Relaxed crystal structures

Ac2MgTiO6 (C2/m), relaxed in r2SCAN:
{"group": "C2/m", "cell": {"a": 9.765, "b": 5.627, "c": 5.673, "beta": 125.45}, "sites": [["Mg", "2a", 0, 0, 0], ["Ac", "4i", 0.2502, 0, 0.7474], ["Ti", "2d", 0, 0.5, 0.5], ["O", "4i", 0.2567, 0, 0.2012], ["O", "8j", 0.0293, 0.2557, 0.2863]]}

Sr2MgWO6 (P21/c), relaxed in r2SCAN:
{"group": "P2_1/n", "cell": {"a": 5.612, "b": 5.587, "c": 7.892, "beta": 89.95}, "sites": [["Sr", "4e", 0.0021, 0.0081, 0.2498], ["Mg", "2c", 0.5, 0, 0.5], ["W", "2b", 0.5, 0, 0], ["O", "4e", 0.2722, 0.254, 0.0244], ["O", "4e", 0.2476, 0.7708, 0.0242], ["O", "4e", 0.9529, 0.497, 0.2593]]}
